Relaxed point defects in LaYO4 (Cm)

Each is one defect in a periodic cell, named by the atoms that it adds and removes. Nearby atoms may have rearranged, and its site needn't be the most stable one. Unless it was free, the lattice is the bulk crystal's, which may come from another functional.

One interstitial O atom (La9O37Y9, charge -1, atomic moments summing to 0.9 μB), loosely relaxed in r2SCAN:
55
Lattice="5.7692 3.9813 6.3897 4.2204 -5.9719 -6.4053 4.2204 5.9719 -6.4053" pbc="T T T"
O 8.455 -0.011 -10.33
Y 7.417 1.989 -9.839
O 6.446 -0.015 -8.663
O 9.754 1.993 -8.684
O 5.217 -3.981 -7.785
O 5.235 0.002 -7.779
O 5.209 3.976 -7.814
O 8.58 2.018 -7.744
La 7.551 0.005 -6.419
La 4.264 2.002 -6.39
La 10.877 1.976 -6.417
La 7.565 4.069 -6.358
O 6.497 -2.002 -5.755
O 6.316 5.991 -5.811
O 9.809 0.011 -5.734
O 6.51 2.008 -5.737
O 9.859 3.92 -5.716
O 8.661 5.969 -4.935
O 7.562 -0.01 -3.957
O 4.24 -1.979 -3.948
O 4.215 1.98 -3.923
O 10.884 1.992 -3.924
O 7.499 3.877 -3.865
O 11.009 5.959 -3.868
Y 6.46 -1.976 -3.468
Y 3.096 -0.018 -3.469
Y 9.791 -0.008 -3.468
Y 6.449 1.956 -3.45
Y 9.767 4.016 -3.462
Y 6.542 5.94 -3.527
Y 3.138 3.99 -3.442
O 8.814 -2.014 -2.316
O 5.574 -0.007 -2.306
O 2.2 1.979 -2.274
O 8.873 1.98 -2.28
O 5.519 3.968 -2.277
O 2.237 -1.968 -2.233
O 8.867 5.963 -2.21
O 7.632 -1.984 -1.386
O 4.356 0.002 -1.445
O 7.675 1.981 -1.376
O 4.328 3.985 -1.362
O 7.652 5.996 -1.354
La 9.9 -1.988 -0.053
La 6.587 0.024 0.033
La 3.346 1.954 -0.019
La 9.989 1.978 -0.032
La 6.681 4.021 -0.042
O 5.655 2.111 0.604
O 8.946 3.985 0.645
O 8.905 0.017 0.661
O 8.918 7.943 0.671
O 3.287 2.021 2.455
O 6.651 3.971 2.464
Y 5.535 1.879 2.876

One interstitial O atom (La9O37Y9, charge -3, atomic moments summing to 0.9 μB), loosely relaxed in r2SCAN:
55
Lattice="5.7692 3.9813 6.3897 4.2204 -5.9719 -6.4053 4.2204 5.9719 -6.4053" pbc="T T T"
O 8.359 -0.022 -10.342
Y 7.479 1.978 -9.858
O 6.43 -0.022 -8.671
O 9.714 2.04 -8.693
O 5.225 -3.99 -7.762
O 5.225 -0.024 -7.773
O 5.215 4.007 -7.813
O 8.549 2.009 -7.735
La 7.514 0.008 -6.419
La 10.864 1.899 -6.433
La 14.115 3.974 -6.426
La 7.595 4.089 -6.325
O 6.457 2.012 -5.756
O 9.913 3.851 -5.793
O 6.269 5.964 -5.777
O 6.49 -2.005 -5.744
O 9.697 -0.009 -5.651
O 8.667 5.969 -4.978
O 4.234 -1.953 -3.957
O 7.514 0.012 -3.937
O 10.907 1.949 -3.916
O 4.192 1.966 -3.948
O 7.535 3.833 -3.871
O 11.127 5.979 -3.949
Y 3.086 0.005 -3.475
Y 6.412 1.962 -3.463
Y 9.797 4.104 -3.548
Y 6.846 5.962 -3.465
Y 6.446 -1.95 -3.449
Y 9.765 0.003 -3.432
Y 3.144 3.978 -3.445
O 9.089 5.963 -2.383
O 8.831 -1.964 -2.29
O 5.56 0.009 -2.31
O 8.877 1.973 -2.279
O 5.493 3.928 -2.298
O 2.246 -1.945 -2.229
O 2.233 1.968 -2.215
O 4.341 -0.002 -1.452
O 7.631 -1.973 -1.381
O 7.662 1.975 -1.39
O 4.32 3.961 -1.356
O 7.413 5.972 -1.192
La 6.656 4.055 -0.053
La 9.957 5.976 -0.108
La 9.978 1.984 -0.049
La 6.547 0.007 0.056
La 3.368 1.87 0.087
O 8.941 0.035 0.624
O 5.677 2.123 0.603
O 8.936 3.984 0.638
O 8.919 7.917 0.658
O 3.302 2.125 2.537
O 6.668 4.01 2.474
Y 5.563 1.856 2.859

La in place of one O atom (La10O35Y9, charge +1), loosely relaxed in r2SCAN:
54
Lattice="5.7692 3.9813 6.3897 4.2204 -5.9719 -6.4053 4.2204 5.9719 -6.4053" pbc="T T T"
O 8.582 0.099 -10.611
Y 7.43 1.99 -9.858
O 6.754 -0.086 -8.915
O 9.735 2.021 -8.728
O 5.204 -3.895 -7.789
O 8.606 2.019 -7.754
O 5.255 3.915 -7.738
La 7.503 0.02 -6.597
La 10.972 1.889 -6.502
La 7.667 3.981 -6.373
La 4.193 -1.931 -6.321
La 4.315 2.073 -6.25
O 6.445 -1.899 -5.802
O 9.772 -0.032 -5.739
O 6.561 2 -5.705
O 9.968 3.872 -5.688
O 7.553 -0.01 -3.971
O 11.057 1.805 -3.982
O 4.216 -1.905 -3.94
O 4.295 1.929 -3.875
O 7.512 4.119 -3.923
O 10.936 5.975 -3.835
Y 6.375 6.202 -3.676
Y 6.466 -1.928 -3.475
Y 6.47 1.838 -3.476
Y 10.582 3.84 -3.453
Y 3.314 4.007 -3.454
Y 3.043 -0.024 -3.356
Y 9.745 0.04 -3.425
O 8.735 -2.012 -2.296
O 2.179 1.969 -2.277
O 8.733 1.952 -2.289
O 2.258 -2.005 -2.185
O 5.589 -0.011 -2.243
O 5.572 4.108 -2.212
La 8.088 4.342 -1.8
O 8.216 6.57 -1.825
O 4.381 0.002 -1.371
O 7.599 -2 -1.323
O 7.58 1.952 -1.332
O 4.416 3.913 -1.294
O 10.252 4.122 -1.245
La 3.261 2.019 -0.071
La 6.647 -0.054 0.047
O 2.325 0.013 0.518
La 6.297 3.799 0.497
O 8.906 0.046 0.641
O 8.992 8.006 0.693
O 8.584 4.073 0.795
O 5.452 1.79 0.865
O 3.213 2.097 2.342
O 6.486 3.897 2.719
Y 5.381 1.832 3.153
La 5.784 4.009 6.262

La in place of one O atom (La10O35Y9, charge +3), loosely relaxed in r2SCAN:
54
Lattice="5.7692 3.9813 6.3897 4.2204 -5.9719 -6.4053 4.2204 5.9719 -6.4053" pbc="T T T"
O 8.319 0.027 -10.348
Y 7.323 2.055 -9.867
O 9.692 2.025 -8.765
O 6.287 -0.024 -8.676
O 5.218 -3.948 -7.791
O 8.551 1.959 -7.808
O 5.25 3.924 -7.793
La 10.987 1.847 -6.618
La 7.587 0.041 -6.453
La 7.639 4.019 -6.482
La 4.271 -2.006 -6.346
La 4.385 2.135 -6.254
O 9.971 3.886 -5.954
O 6.521 -1.928 -5.806
O 6.414 5.948 -5.802
O 9.824 -0.059 -5.742
O 6.602 2.065 -5.67
O 11.004 1.837 -4.065
O 4.211 -1.923 -3.981
O 7.57 0.011 -3.963
O 4.291 1.993 -3.904
O 7.823 4.159 -3.948
O 10.85 5.919 -3.939
Y 10.255 3.808 -3.84
Y 6.268 6.167 -3.621
Y 6.469 -1.953 -3.484
Y 6.477 1.875 -3.461
Y 3.176 3.942 -3.451
Y 3.097 -0.012 -3.436
Y 9.786 -0.005 -3.443
O 2.233 -1.995 -2.263
O 8.811 -2.024 -2.344
O 5.555 0.009 -2.309
O 2.178 1.981 -2.3
O 8.879 1.984 -2.287
O 5.742 4.123 -2.238
La 8.261 4.369 -1.797
O 8.212 6.556 -1.817
O 7.648 -2.001 -1.402
O 4.356 0.03 -1.425
O 7.668 1.992 -1.409
O 4.501 4 -1.414
O 10.818 4.079 -1.447
La 9.928 -1.984 -0.105
La 6.673 0.002 -0.073
La 3.258 1.964 -0.065
La 6.353 3.792 0.389
O 8.915 0.04 0.64
O 8.789 4.084 0.595
O 8.988 7.971 0.687
O 5.453 1.822 0.799
O 3.188 2.036 2.349
O 6.578 3.893 2.597
Y 5.366 1.839 3.088

La in place of one O atom (La10O35Y9, charge -1), loosely relaxed in r2SCAN:
54
Lattice="5.7692 3.9813 6.3897 4.2204 -5.9719 -6.4053 4.2204 5.9719 -6.4053" pbc="T T T"
O 8.205 0.05 -10.084
Y 7.384 2.295 -9.699
O 7.074 -0.004 -9.101
O 9.635 2.053 -8.632
O 8.523 2.064 -7.627
La 7.517 -0.084 -6.502
La 11.052 1.846 -6.471
La 4.289 1.959 -6.269
La 7.722 3.986 -5.918
O 10.102 3.88 -5.802
O 6.285 -1.903 -5.674
O 9.755 0.023 -5.742
O 6.527 1.95 -5.656
O 6.254 5.953 -5.698
O 11.347 1.766 -3.996
O 8.45 5.347 -4.002
O 4.14 -1.829 -3.915
O 7.571 -0.133 -3.935
O 4.247 1.716 -3.846
O 11.091 6.043 -3.833
Y 10.655 3.799 -3.658
O 8.743 2.454 -3.569
Y 9.759 0.208 -3.529
Y 6.304 6.199 -3.519
Y 6.409 -1.939 -3.396
Y 6.463 1.676 -3.355
Y 2.92 -0.034 -3.338
Y 3.559 3.727 -3.297
O 6.058 3.949 -3.299
O 8.74 -2.108 -2.34
O 2.134 1.909 -2.194
O 5.526 -0.121 -2.122
La 8.121 4.09 -2.054
O 2.245 -1.927 -1.933
O 8.043 6.438 -1.59
O 10.875 0.145 -1.421
O 10.49 3.97 -1.408
O 10.857 7.8 -1.442
O 7.621 -2.028 -1.331
O 4.293 -0.064 -1.289
O 7.368 2.013 -1.139
O 4.212 3.874 -1.074
La 3.157 2.041 0.023
La 6.66 0.064 0.062
La 9.858 2.059 0.087
La 6.234 3.768 0.408
O 8.99 -0.02 0.739
O 8.591 4.045 0.694
O 9.172 7.981 0.751
O 5.32 1.8 0.932
O 3.065 2.092 2.432
O 6.495 3.986 2.64
Y 5.175 1.505 3.112
La 5.701 3.941 6.144

La in place of one O atom (La10O35Y9, charge +2, atomic moments summing to 0.9 μB), loosely relaxed in r2SCAN:
54
Lattice="5.7692 3.9813 6.3897 4.2204 -5.9719 -6.4053 4.2204 5.9719 -6.4053" pbc="T T T"
O 8.434 0.043 -10.436
Y 7.377 2.128 -9.842
O 6.813 -0.038 -8.987
O 9.694 2.045 -8.724
O 5.206 -3.928 -7.79
O 8.574 2.036 -7.741
O 5.242 3.936 -7.745
La 7.536 0.025 -6.545
La 10.967 1.868 -6.53
La 7.657 4.022 -6.358
La 4.233 -1.942 -6.344
La 4.357 2.068 -6.273
O 6.475 -1.906 -5.804
O 6.431 5.978 -5.787
O 9.772 -0.033 -5.737
O 6.584 2.026 -5.686
O 9.979 3.886 -5.738
O 4.22 -1.88 -3.957
O 7.549 -0.007 -3.975
O 11.045 1.8 -3.984
O 4.298 1.912 -3.899
O 7.596 4.142 -3.899
O 10.913 5.997 -3.846
Y 10.553 3.846 -3.577
Y 6.337 6.192 -3.585
Y 6.46 -1.921 -3.468
Y 6.475 1.849 -3.456
Y 3.046 -0.019 -3.386
Y 9.743 0.011 -3.427
Y 3.252 3.868 -3.443
O 8.753 -2.01 -2.286
O 2.183 1.95 -2.271
O 8.772 1.936 -2.283
O 2.25 -1.968 -2.175
O 5.574 -0.002 -2.236
O 5.619 4.082 -2.209
La 8.185 4.327 -1.785
O 8.171 6.551 -1.824
O 4.363 0.01 -1.37
O 7.605 -1.997 -1.329
O 7.606 1.952 -1.346
O 4.424 3.913 -1.326
O 10.447 4.099 -1.317
La 9.942 -1.974 -0.104
La 6.653 -0.02 0.02
La 3.237 1.988 -0.037
La 6.299 3.799 0.453
O 8.921 0.05 0.667
O 8.628 4.075 0.734
O 8.992 7.967 0.701
O 5.43 1.799 0.857
O 3.179 2.082 2.367
O 6.494 3.892 2.679
Y 5.349 1.849 3.139

La in place of one O atom (La10O35Y9, charge -2, atomic moments summing to 0.9 μB), loosely relaxed in r2SCAN:
54
Lattice="5.7692 3.9813 6.3897 4.2204 -5.9719 -6.4053 4.2204 5.9719 -6.4053" pbc="T T T"
O 8.374 0.13 -10.412
Y 7.417 2.136 -9.739
O 6.833 -0.035 -8.862
O 9.683 2.027 -8.632
O 6.5 3.961 -8.34
O 8.57 2.04 -7.632
La 7.565 -0.084 -6.506
La 11.061 1.855 -6.462
La 4.274 1.946 -6.238
La 7.702 3.958 -5.941
O 10.068 3.87 -5.806
O 6.372 5.971 -5.834
O 6.299 -1.882 -5.694
O 9.792 0.012 -5.694
O 6.518 1.902 -5.658
O 11.33 1.802 -4.003
O 8.474 5.329 -3.993
O 4.151 -1.895 -3.901
O 7.585 -0.147 -3.894
O 4.206 1.765 -3.809
O 11.097 6.035 -3.847
Y 10.6 3.82 -3.633
Y 6.299 6.213 -3.63
Y 9.778 0.245 -3.489
O 8.703 2.439 -3.546
O 6.052 3.95 -3.467
Y 6.414 -1.954 -3.393
Y 6.431 1.664 -3.362
Y 2.945 -0.061 -3.288
Y 3.576 3.91 -3.341
Y 9.405 7.458 -3.257
O 8.742 -2.134 -2.292
O 2.116 1.948 -2.203
O 5.511 -0.132 -2.146
La 7.996 4.118 -2.06
O 8.082 6.442 -1.564
O 10.871 0.151 -1.388
O 10.273 3.994 -1.405
O 10.895 7.783 -1.401
O 7.606 -2.03 -1.308
O 4.303 -0.059 -1.278
O 7.312 2.042 -1.129
O 4.333 3.901 -1.09
La 3.202 2.085 -0.033
La 6.637 0.057 0.057
La 9.852 2.076 0.093
La 6.281 3.756 0.5
O 8.942 0.036 0.652
O 9.153 7.954 0.722
O 8.6 4.029 0.781
O 5.33 1.794 0.962
O 3.086 2.113 2.398
O 6.511 3.957 2.726
La 5.714 3.955 6.221

Y in place of one O atom (La9O35Y10, charge +1), loosely relaxed in r2SCAN:
54
Lattice="5.7692 3.9813 6.3897 4.2204 -5.9719 -6.4053 4.2204 5.9719 -6.4053" pbc="T T T"
O 8.36 0.056 -10.408
Y 7.358 2.063 -9.903
O 9.671 2.023 -8.76
O 6.362 -0.055 -8.679
O 5.245 -3.922 -7.781
O 5.188 0.159 -7.767
O 8.528 1.956 -7.802
O 5.294 3.91 -7.779
La 11.053 1.834 -6.648
La 7.566 0.07 -6.423
La 7.645 4 -6.403
La 4.333 2.038 -6.335
O 9.956 3.86 -5.94
O 6.516 -1.931 -5.788
O 6.445 5.985 -5.806
O 9.783 0.037 -5.711
O 6.584 2.06 -5.609
O 11.229 1.863 -4.249
O 4.203 -1.911 -4.035
O 7.578 0.006 -3.894
O 4.262 1.923 -3.916
O 7.811 4.274 -3.931
O 10.917 5.931 -3.902
Y 10.304 3.766 -3.795
Y 6.341 6.126 -3.59
Y 6.457 -1.952 -3.475
Y 3.299 3.958 -3.519
Y 3.082 -0.031 -3.44
Y 9.828 0.217 -3.436
Y 6.433 1.791 -3.345
O 9.212 2.239 -2.537
O 8.82 -2.033 -2.337
O 5.499 -0.083 -2.29
O 2.206 2.039 -2.293
O 5.68 4.222 -2.302
O 2.286 -2.009 -2.24
Y 8.082 3.992 -1.839
O 8.225 6.261 -1.779
O 7.647 -1.992 -1.396
O 4.318 0.038 -1.4
O 4.489 4.027 -1.416
O 7.017 2.167 -1.151
La 9.958 -1.949 -0.135
La 10.019 2.001 -0.063
La 6.637 0.09 -0.035
La 3.251 1.985 -0.035
La 6.264 3.802 0.473
O 8.713 4.051 0.458
O 8.916 0.076 0.588
O 9.124 7.972 0.581
O 5.338 1.807 0.99
O 3.158 2.039 2.45
O 6.63 3.927 2.669
Y 5.343 1.754 3.173

Y in place of one O atom (La9O35Y10, charge +3), loosely relaxed in r2SCAN:
54
Lattice="5.7692 3.9813 6.3897 4.2204 -5.9719 -6.4053 4.2204 5.9719 -6.4053" pbc="T T T"
O 8.33 0.021 -10.32
Y 7.339 2.064 -9.873
O 9.698 2.03 -8.761
O 6.215 -0.003 -8.634
O 5.228 -3.938 -7.774
O 8.553 1.957 -7.808
O 5.255 3.931 -7.793
La 10.991 1.84 -6.617
La 7.648 4.014 -6.461
La 4.285 -1.99 -6.351
La 7.582 0.058 -6.434
La 4.342 2.128 -6.304
O 9.974 3.894 -5.979
O 6.542 -1.932 -5.8
O 6.43 5.943 -5.769
O 9.799 -0.027 -5.709
O 6.586 2.073 -5.663
O 10.985 1.854 -4.051
O 4.21 -1.901 -3.99
O 10.887 5.951 -3.97
O 7.56 0.028 -3.933
O 4.256 1.99 -3.921
Y 10.243 3.856 -3.857
O 7.904 4.183 -3.893
Y 6.313 6.141 -3.573
Y 6.476 -1.947 -3.476
Y 6.439 1.881 -3.459
Y 3.155 3.952 -3.452
Y 3.098 0.001 -3.438
Y 9.778 0.014 -3.42
O 2.247 -1.986 -2.251
O 8.828 -2.028 -2.336
O 5.544 0.012 -2.301
O 2.191 1.998 -2.28
O 8.858 2.025 -2.252
O 5.822 4.118 -2.241
Y 8.214 4.254 -1.802
O 8.203 6.376 -1.772
O 10.704 4.096 -1.463
O 7.66 -2.007 -1.4
O 4.345 0.035 -1.419
O 7.627 2.043 -1.39
O 4.561 4.011 -1.437
La 9.94 -1.984 -0.089
La 6.697 0.008 -0.075
La 3.275 1.96 -0.044
La 6.333 3.827 0.413
O 8.747 4.091 0.472
O 8.945 0.047 0.63
O 8.972 7.98 0.686
O 5.464 1.83 0.805
O 3.214 2.025 2.392
O 6.596 3.91 2.611
Y 5.378 1.819 3.091

Y in place of one O atom (La9O35Y10, charge +2, atomic moments summing to 0.9 μB), loosely relaxed in r2SCAN:
54
Lattice="5.7692 3.9813 6.3897 4.2204 -5.9719 -6.4053 4.2204 5.9719 -6.4053" pbc="T T T"
O 8.336 0.035 -10.358
Y 7.342 2.06 -9.877
O 9.682 2.029 -8.757
O 6.271 -0.033 -8.656
O 5.228 -3.937 -7.781
O 8.539 1.955 -7.798
O 5.27 3.916 -7.785
La 11.02 1.826 -6.628
La 7.562 0.064 -6.434
La 7.645 4.01 -6.431
La 4.356 2.092 -6.298
O 9.971 3.874 -5.962
O 6.504 -1.929 -5.805
O 6.431 5.964 -5.793
O 9.783 -0.015 -5.713
O 6.604 2.072 -5.613
O 11.101 1.849 -4.146
O 4.193 -1.911 -4.02
O 7.56 -0.006 -3.921
O 4.277 1.964 -3.898
O 7.882 4.294 -3.915
O 10.894 5.931 -3.947
Y 10.252 3.811 -3.833
Y 6.323 6.14 -3.584
Y 6.449 -1.958 -3.479
Y 3.223 3.952 -3.474
Y 3.093 -0.012 -3.437
Y 9.79 0.078 -3.432
Y 6.469 1.827 -3.379
O 9.098 2.137 -2.506
O 8.832 -2.03 -2.339
O 5.524 -0.041 -2.298
O 2.194 2.014 -2.285
O 5.766 4.183 -2.266
O 2.264 -1.999 -2.242
Y 8.171 4.148 -1.818
O 8.223 6.333 -1.759
O 7.655 -2.004 -1.406
O 4.334 0.036 -1.41
O 4.537 4.014 -1.426
O 10.81 4.119 -1.415
O 7.326 2.146 -1.207
La 9.95 -1.974 -0.112
La 6.67 0.052 -0.064
La 3.254 1.974 -0.045
La 9.994 1.99 -0.03
La 6.317 3.797 0.43
O 8.747 4.101 0.485
O 8.927 0.044 0.617
O 9.04 7.976 0.648
O 5.396 1.816 0.887
O 3.184 2.039 2.411
O 6.614 3.911 2.631
Y 5.356 1.787 3.126

O in place of one La atom (La8O37Y9, charge +1, atomic moments summing to 1.7 μB), loosely relaxed in r2SCAN:
54
Lattice="5.7692 3.9813 6.3897 4.2204 -5.9719 -6.4053 4.2204 5.9719 -6.4053" pbc="T T T"
O 8.615 0.03 -10.548
Y 7.269 2.099 -9.887
O 6.57 0.006 -8.805
O 9.727 1.959 -8.684
O 5.386 0.013 -7.884
O 5.296 -3.906 -7.839
O 8.543 2.001 -7.778
O 5.299 3.892 -7.812
La 7.525 3.949 -6.456
La 7.563 -0.011 -6.417
La 4.24 2.033 -6.373
La 10.928 2.001 -6.342
O 6.493 -2.009 -5.75
O 9.809 0.01 -5.732
O 6.561 1.99 -5.705
O 9.784 3.975 -5.748
O 6.074 5.996 -5.616
O 4.698 5.988 -5.501
O 7.539 4.082 -3.992
O 4.233 -1.963 -3.95
O 7.539 -0.069 -3.894
O 4.297 1.942 -3.899
O 10.844 1.991 -3.897
O 10.82 5.98 -3.908
Y 6.371 -2.007 -3.521
Y 3.141 -0.002 -3.479
Y 9.797 3.981 -3.472
Y 9.798 -0.006 -3.446
Y 6.482 1.981 -3.443
Y 3.088 3.87 -3.445
Y 6.672 5.992 -3.245
O 2.224 -2.004 -2.338
O 2.243 1.993 -2.34
O 8.805 2.027 -2.322
O 5.471 4.073 -2.296
O 8.873 -2.008 -2.173
O 5.5 -0.051 -2.218
O 8.832 5.966 -2.242
O 7.735 -2.022 -1.448
O 7.633 2.024 -1.385
O 4.28 -0.008 -1.346
O 4.332 3.969 -1.337
O 7.703 5.968 -1.249
La 9.973 1.944 -0.066
La 3.296 2.025 -0.052
La 6.682 -0.001 0.011
La 6.657 3.974 0.031
O 8.946 3.981 0.635
O 8.83 0.146 0.74
O 5.549 1.988 0.656
O 8.863 7.823 0.789
O 6.647 3.972 2.448
O 3.34 1.959 2.451
Y 5.611 2.002 2.958

O in place of one La atom (La8O37Y9, charge +3, atomic moments summing to 1.7 μB), loosely relaxed in r2SCAN:
54
Lattice="5.7692 3.9813 6.3897 4.2204 -5.9719 -6.4053 4.2204 5.9719 -6.4053" pbc="T T T"
O 8.622 0.023 -10.568
Y 7.293 2.051 -9.952
O 6.533 0 -8.854
O 9.703 1.972 -8.706
O 5.234 -4.03 -7.858
O 5.372 0.01 -7.906
O 8.512 2.024 -7.824
O 5.259 3.986 -7.809
La 7.527 -0.005 -6.473
La 4.227 2.018 -6.379
La 10.936 1.994 -6.378
La 7.602 3.934 -6.38
O 6.448 -2.025 -5.784
O 9.777 0 -5.781
O 6.532 2.009 -5.719
O 9.828 3.975 -5.749
O 6.054 5.984 -5.666
O 4.699 5.979 -5.525
O 4.152 -1.962 -3.958
O 7.558 4.079 -3.991
O 7.485 -0.08 -3.936
O 4.226 1.943 -3.905
O 10.876 1.929 -3.918
O 10.853 6.018 -3.933
Y 6.313 -2.002 -3.553
Y 3.15 0.001 -3.543
Y 9.709 -0.007 -3.546
Y 6.451 1.979 -3.454
Y 3.113 3.909 -3.511
Y 9.827 3.973 -3.48
Y 6.672 5.988 -3.257
O 8.824 1.99 -2.351
O 5.447 4.06 -2.321
O 8.856 5.986 -2.27
O 2.124 -1.974 -2.232
O 8.888 -2.012 -2.179
O 5.427 -0.049 -2.225
O 2.117 1.957 -2.242
O 7.733 -2.04 -1.513
O 4.208 -0.009 -1.371
O 7.649 2.005 -1.427
O 4.299 3.943 -1.377
O 7.725 5.97 -1.283
La 9.936 1.962 -0.074
La 6.71 -0.016 -0.029
La 3.35 2.032 0.003
La 6.657 3.976 -0.021
O 5.567 1.976 0.621
O 8.953 3.983 0.599
O 8.859 0.108 0.682
O 8.893 7.855 0.731
O 3.336 1.971 2.424
O 6.649 3.975 2.428
Y 5.572 1.996 2.877

O in place of one La atom (La8O37Y9, charge -1), loosely relaxed in r2SCAN:
54
Lattice="5.7692 3.9813 6.3897 4.2204 -5.9719 -6.4053 4.2204 5.9719 -6.4053" pbc="T T T"
O 7.823 0.342 -11.871
O 8.339 0.103 -10.51
Y 7.297 2.117 -9.719
O 6.454 -0.003 -8.729
O 9.692 1.926 -8.723
O 5.303 -3.829 -7.864
O 5.284 3.816 -7.863
O 5.273 -0.029 -7.801
O 8.544 1.99 -7.757
La 4.292 -2.02 -6.459
La 7.574 0.01 -6.41
La 10.948 2.036 -6.43
La 7.459 4.021 -6.41
O 6.502 -1.975 -5.754
O 9.839 -0.004 -5.767
O 6.496 1.979 -5.732
O 9.783 3.997 -5.745
O 6.679 5.974 -5.668
O 4.213 -1.998 -3.999
O 7.559 0.021 -3.975
O 10.92 5.989 -3.982
O 4.273 1.922 -3.928
O 10.825 2.007 -3.928
O 7.562 3.94 -3.902
Y 6.502 -1.988 -3.467
Y 3.135 -0.01 -3.512
Y 6.474 1.968 -3.47
Y 3.068 3.875 -3.485
Y 9.791 3.972 -3.481
Y 6.574 5.985 -3.517
Y 9.793 -0.048 -3.445
O 8.776 -1.973 -2.387
O 2.246 1.989 -2.374
O 5.458 4.078 -2.373
O 2.247 -1.959 -2.333
O 5.553 -0.021 -2.303
O 8.85 1.965 -2.251
O 8.851 5.973 -2.349
O 7.612 -1.978 -1.458
O 4.359 -0.025 -1.403
O 4.322 4.002 -1.393
O 7.683 5.956 -1.407
O 7.672 1.921 -1.325
La 6.647 3.962 -0.053
La 6.656 -0.068 -0.023
La 3.277 1.941 -0.048
La 9.997 6.007 -0.045
O 5.593 1.961 0.629
O 8.953 3.946 0.587
O 9.14 -0.197 0.798
O 8.822 7.733 0.757
O 6.675 3.976 2.385
O 3.326 2.009 2.465
Y 5.559 2.062 2.955

O in place of one La atom (La8O37Y9, charge -3), loosely relaxed in r2SCAN:
54
Lattice="5.7692 3.9813 6.3897 4.2204 -5.9719 -6.4053 4.2204 5.9719 -6.4053" pbc="T T T"
O 8.847 0.688 -11.001
Y 7.332 2.016 -9.956
O 8.419 -0.097 -9.8
O 6.332 -0.019 -8.701
O 9.78 2.029 -8.669
O 5.269 -3.875 -7.88
O 5.286 3.828 -7.904
O 5.138 -0.011 -7.788
O 8.566 2.017 -7.796
La 7.564 0.001 -6.508
La 10.935 2.028 -6.461
La 7.505 3.95 -6.502
O 6.511 -1.977 -5.799
O 9.818 -0.02 -5.791
O 6.457 1.946 -5.791
O 9.788 3.937 -5.759
O 6.937 5.913 -5.704
O 4.272 -1.963 -3.975
O 7.556 0.009 -4.03
O 4.233 1.929 -3.981
O 10.827 1.959 -3.951
O 7.536 3.889 -3.948
O 10.777 5.932 -3.946
Y 6.494 -1.995 -3.497
Y 9.757 -0.069 -3.47
Y 3.133 -0.039 -3.53
Y 6.455 1.95 -3.514
Y 3.048 3.852 -3.494
Y 9.745 3.948 -3.496
Y 6.515 5.986 -3.544
O 2.244 -2.034 -2.411
O 8.777 -1.979 -2.402
O 5.55 0 -2.368
O 2.227 1.96 -2.378
O 8.838 1.942 -2.329
O 5.555 3.884 -2.303
O 8.796 5.961 -2.341
O 7.605 -1.962 -1.482
O 4.343 -0.014 -1.483
O 7.624 1.994 -1.45
O 4.334 3.929 -1.43
O 7.627 5.959 -1.392
La 6.608 -0.028 -0.051
La 3.268 1.94 -0.06
La 9.973 1.939 -0.067
La 6.642 3.951 -0.065
La 9.964 6.015 -0.081
O 5.556 2.004 0.629
O 8.912 3.98 0.592
O 8.652 0.326 0.685
O 8.851 7.83 0.733
O 6.665 3.961 2.395
O 3.33 2.013 2.453
Y 5.541 2.018 2.929

O in place of one La atom (La8O37Y9, charge -5), loosely relaxed in r2SCAN:
54
Lattice="5.7692 3.9813 6.3897 4.2204 -5.9719 -6.4053 4.2204 5.9719 -6.4053" pbc="T T T"
Y 7.631 1.935 -10.081
O 8.372 -0.133 -9.99
O 6.325 -0.073 -8.673
O 9.735 1.998 -8.609
O 5.262 -3.896 -7.922
O 5.298 3.762 -7.881
O 5.12 -0.076 -7.765
O 8.54 1.997 -7.74
La 7.576 0.012 -6.53
La 7.463 3.919 -6.488
La 4.261 -2.16 -6.361
La 10.962 2.009 -6.433
O 6.605 -1.872 -5.846
O 9.831 -0.031 -5.785
O 6.436 1.927 -5.777
O 9.749 3.897 -5.771
O 6.726 5.814 -5.721
O 5.367 -3.918 -4.838
O 7.549 0.014 -4.004
O 4.24 1.926 -3.989
O 10.826 1.959 -3.964
O 10.73 5.872 -3.973
O 4.214 -1.816 -3.916
O 7.522 3.864 -3.937
Y 6.438 -2.155 -3.586
Y 6.325 6.075 -3.609
Y 9.724 -0.077 -3.465
Y 3.098 0.007 -3.508
Y 6.441 1.933 -3.501
Y 3.103 3.931 -3.492
Y 9.734 3.937 -3.483
O 2.242 -2.097 -2.419
O 8.778 -1.983 -2.373
O 2.247 1.994 -2.383
O 5.497 0.009 -2.311
O 8.846 1.915 -2.269
O 5.518 3.866 -2.295
O 8.817 5.886 -2.282
O 7.541 -2.002 -1.535
O 4.278 -0.012 -1.434
O 7.601 1.955 -1.438
O 4.325 3.876 -1.381
O 7.579 5.926 -1.434
La 6.611 3.904 -0.067
La 9.951 5.955 -0.072
La 6.56 -0.057 -0.04
La 3.093 1.903 0.045
O 8.614 0.205 0.642
O 5.534 1.97 0.631
O 8.873 3.947 0.593
O 8.856 7.797 0.698
O 6.649 3.963 2.413
O 3.491 1.925 2.56
Y 5.617 1.946 2.942
